Relaxed structures: Cd2Hg2ZnSe5

Films of Cd2Hg2ZnSe5 with (100) faces were cut to different thicknesses. Each has the bulk's composition, and bare surfaces. Indices refer to the conventional cell of the ordered crystal (I-4m2). The in-plane lattice was held at the bulk's, and all atoms relaxed.

The (100) surface of Cd2Hg2ZnSe5 (I-4m2), 4.2 Å film, relaxed in HSE06:
20
Lattice="4.2818 0 0 0 30.4827 0 0 0 15.12" pbc="T T F"
Se 0 7.836 6.215
Se 0 26.151 6.235
Se 0 1.591 6.326
Se 0 19.982 6.267
Se 0 14.112 6.427
Hg 2.141 8.975 7.19
Zn 2.141 15.023 7.249
Hg 2.141 21.108 7.245
Cd 2.141 27.297 7.151
Cd 2.141 2.716 7.263
Hg 0 5.867 7.875
Cd 0 17.958 7.857
Hg 0 24.217 7.93
Zn 0 30.265 7.871
Cd 0 12.055 7.969
Se 2.141 29.354 8.693
Se 2.141 16.833 8.794
Se 2.141 4.74 8.853
Se 2.141 10.91 8.885
Se 2.141 23.078 8.905

The (100) surface of Cd2Hg2ZnSe5 (I-4m2), 4.2 Å film, relaxed in PBEsol:
20
Lattice="4.2399 0 0 0 30.2324 0 0 0 15.12" pbc="T T F"
Se 0 7.804 6.243
Se 0 26.02 6.233
Se 0 1.495 6.301
Se 0 14.019 6.332
Se 0 19.763 6.315
Cd 2.12 2.628 7.238
Hg 2.12 8.946 7.234
Zn 2.12 14.889 7.203
Cd 2.12 27.131 7.202
Hg 2.12 20.91 7.288
Hg 0 5.793 7.832
Cd 0 12.015 7.918
Cd 0 17.745 7.882
Hg 0 24.062 7.886
Zn 0 30.005 7.917
Se 2.12 4.647 8.805
Se 2.12 16.611 8.819
Se 2.12 29.135 8.788
Se 2.12 10.903 8.887
Se 2.12 22.92 8.877

The (100) surface of Cd2Hg2ZnSe5 (I-4m2), 4.2 Å film, relaxed in r2SCAN:
20
Lattice="4.2686 0 0 0 30.5223 0 0 0 15.12" pbc="T T F"
Se 0 7.842 6.185
Se 0 26.184 6.228
Se 0 1.592 6.331
Se 0 20.008 6.251
Se 0 14.145 6.438
Hg 2.134 8.986 7.193
Cd 2.134 27.33 7.164
Cd 2.134 2.715 7.289
Zn 2.134 15.043 7.265
Hg 2.134 21.136 7.267
Cd 0 17.976 7.831
Hg 0 5.875 7.853
Hg 0 24.247 7.927
Zn 0 30.304 7.855
Cd 0 12.068 7.956
Se 2.134 29.406 8.681
Se 2.134 16.853 8.789
Se 2.134 4.747 8.869
Se 2.134 10.923 8.892
Se 2.134 23.103 8.935

The (100) surface of Cd2Hg2ZnSe5 (I-4m2), 6.4 Å film, relaxed in HSE06:
30
Lattice="4.2818 0 0 0 30.4827 0 0 0 17.2399" pbc="T T F"
Se 0 7.637 6.281
Se 0 19.739 6.309
Se 0 26.004 6.265
Se 0 1.324 6.435
Se 0 13.974 6.357
Cd 2.141 27.322 6.849
Cd 2.141 2.675 6.917
Hg 2.141 8.957 6.89
Zn 2.141 15.019 6.937
Hg 2.141 21.061 6.919
Zn 0 0.162 8.62
Se 2.141 4.671 8.62
Hg 0 6.349 8.62
Se 2.141 10.939 8.62
Cd 0 12.569 8.62
Se 2.141 16.778 8.62
Cd 0 18.41 8.62
Se 2.141 23.064 8.62
Hg 0 24.755 8.62
Se 2.141 29.259 8.62
Cd 2.141 2.675 10.323
Zn 2.141 15.019 10.303
Hg 2.141 21.061 10.321
Hg 2.141 8.957 10.35
Cd 2.141 27.322 10.391
Se 0 1.324 10.805
Se 0 13.974 10.883
Se 0 19.739 10.931
Se 0 7.637 10.958
Se 0 26.004 10.975

The (100) surface of Cd2Hg2ZnSe5 (I-4m2), 6.4 Å film, relaxed in PBEsol:
30
Lattice="4.2399 0 0 0 30.2324 0 0 0 17.2399" pbc="T T F"
Se 0 7.565 6.282
Se 0 19.556 6.316
Se 0 25.79 6.259
Se 0 1.289 6.443
Se 0 13.858 6.359
Hg 2.12 8.882 6.936
Cd 2.12 27.091 6.9
Cd 2.12 2.63 6.975
Zn 2.12 14.879 6.984
Hg 2.12 20.875 6.972
Zn 0 0.174 8.62
Se 2.12 4.646 8.62
Hg 0 6.324 8.62
Se 2.12 10.881 8.62
Cd 0 12.5 8.62
Se 2.12 16.649 8.62
Cd 0 18.27 8.62
Se 2.12 22.901 8.62
Hg 0 24.594 8.62
Se 2.12 29.042 8.62
Cd 2.12 2.63 10.265
Hg 2.12 8.882 10.304
Zn 2.12 14.879 10.256
Hg 2.12 20.875 10.268
Cd 2.12 27.091 10.34
Se 0 1.289 10.797
Se 0 13.858 10.881
Se 0 19.556 10.924
Se 0 7.565 10.958
Se 0 25.79 10.981

The (100) surface of Cd2Hg2ZnSe5 (I-4m2), 6.4 Å film, relaxed in r2SCAN:
30
Lattice="4.2686 0 0 0 30.5223 0 0 0 17.2399" pbc="T T F"
Se 0 26.043 6.245
Se 0 7.642 6.267
Se 0 19.742 6.307
Se 0 1.301 6.443
Se 0 14.007 6.354
Hg 2.134 8.971 6.914
Cd 2.134 27.358 6.867
Cd 2.134 2.657 6.95
Zn 2.134 15.029 6.96
Hg 2.134 21.076 6.952
Zn 0 0.16 8.62
Se 2.134 4.678 8.62
Hg 0 6.387 8.62
Se 2.134 10.978 8.62
Cd 0 12.616 8.62
Se 2.134 16.789 8.62
Cd 0 18.431 8.62
Se 2.134 23.111 8.62
Hg 0 24.832 8.62
Se 2.134 29.306 8.62
Cd 2.134 2.657 10.29
Hg 2.134 8.971 10.326
Zn 2.134 15.029 10.28
Hg 2.134 21.076 10.288
Cd 2.134 27.358 10.373
Se 0 1.301 10.797
Se 0 14.007 10.886
Se 0 19.742 10.933
Se 0 7.642 10.973
Se 0 26.043 10.995

The (100) surface of Cd2Hg2ZnSe5 (I-4m2), 8.5 Å film, relaxed in HSE06:
40
Lattice="4.2818 0 0 0 30.4827 0 0 0 19.3599" pbc="T T F"
Se 0 7.771 6.188
Se 0 26.071 6.162
Se 0 14.055 6.334
Se 0 19.754 6.277
Se 0 1.305 6.382
Cd 2.141 27.277 6.997
Cd 2.141 2.578 7.051
Hg 2.141 9 7.058
Zn 2.141 15.003 7.064
Hg 2.141 20.994 7.08
Hg 0 6.14 8.194
Hg 0 24.441 8.176
Cd 0 12.423 8.394
Cd 0 18.277 8.433
Zn 0 0.062 8.476
Se 2.141 4.613 8.672
Se 2.141 29.226 8.701
Se 2.141 10.901 8.788
Se 2.141 16.724 8.776
Se 2.141 22.97 8.759
Se 0 1.483 10.584
Se 0 7.729 10.601
Se 0 26.142 10.572
Se 0 13.985 10.659
Se 0 19.855 10.688
Cd 2.141 3.036 10.927
Zn 2.141 15.303 10.884
Cd 2.141 27.664 10.966
Hg 2.141 9.2 11.184
Hg 2.141 21.382 11.166
Hg 0 5.753 12.28
Cd 0 17.819 12.309
Hg 0 24.241 12.302
Zn 0 30.244 12.296
Cd 0 12.036 12.363
Se 2.141 16.547 12.977
Se 2.141 29.297 13.026
Se 2.141 4.512 13.083
Se 2.141 10.83 13.198
Se 2.141 23.012 13.172

The (100) surface of Cd2Hg2ZnSe5 (I-4m2), 8.5 Å film, relaxed in PBEsol:
40
Lattice="4.2399 0 0 0 30.2324 0 0 0 19.3599" pbc="T T F"
Se 0 7.705 6.193
Se 0 25.858 6.18
Se 0 19.579 6.293
Se 0 1.284 6.405
Se 0 13.935 6.351
Cd 2.12 2.537 7.129
Hg 2.12 8.917 7.1
Zn 2.12 14.855 7.118
Hg 2.12 20.805 7.145
Cd 2.12 27.039 7.058
Hg 0 6.108 8.218
Hg 0 24.274 8.221
Cd 0 12.341 8.415
Cd 0 18.127 8.442
Zn 0 0.07 8.487
Se 2.12 4.58 8.704
Se 2.12 29.003 8.718
Se 2.12 10.823 8.815
Se 2.12 16.582 8.793
Se 2.12 22.787 8.797
Se 0 25.939 10.545
Se 0 1.466 10.566
Se 0 7.671 10.563
Se 0 13.887 10.642
Se 0 19.696 10.656
Cd 2.12 3.01 10.918
Zn 2.12 15.186 10.873
Cd 2.12 27.457 10.945
Hg 2.12 9.158 11.139
Hg 2.12 21.225 11.142
Hg 0 5.689 12.215
Cd 0 17.653 12.231
Zn 0 29.972 12.242
Cd 0 11.923 12.302
Hg 0 24.033 12.26
Se 2.12 16.4 12.955
Se 2.12 29.051 13.009
Se 2.12 4.462 13.067
Se 2.12 10.742 13.18
Se 2.12 22.821 13.167

The (100) surface of Cd2Hg2ZnSe5 (I-4m2), 8.5 Å film, relaxed in r2SCAN:
40
Lattice="4.2686 0 0 0 30.5223 0 0 0 19.3599" pbc="T T F"
Se 0 26.125 6.14
Se 0 7.811 6.179
Se 0 14.102 6.336
Se 0 19.776 6.279
Se 0 1.289 6.394
Cd 2.134 27.301 7.042
Cd 2.134 2.551 7.105
Hg 2.134 9.029 7.125
Zn 2.134 15.017 7.092
Hg 2.134 21.012 7.144
Hg 0 6.123 8.125
Hg 0 24.447 8.11
Cd 0 12.457 8.385
Cd 0 18.286 8.416
Zn 0 0.056 8.475
Se 2.134 4.612 8.693
Se 2.134 29.278 8.71
Se 2.134 10.947 8.835
Se 2.134 16.735 8.791
Se 2.134 23.01 8.8
Se 0 26.208 10.525
Se 0 1.473 10.569
Se 0 7.748 10.56
Se 0 14.017 10.65
Se 0 19.873 10.667
Cd 2.134 3.025 10.944
Zn 2.134 15.317 10.885
Cd 2.134 27.718 10.975
Hg 2.134 9.186 11.25
Hg 2.134 21.384 11.235
Hg 0 5.751 12.216
Hg 0 24.29 12.235
Cd 0 12.04 12.318
Cd 0 17.812 12.255
Zn 0 30.279 12.268
Se 2.134 16.551 12.966
Se 2.134 29.363 13.024
Se 2.134 4.515 13.081
Se 2.134 10.863 13.22
Se 2.134 23.072 13.181
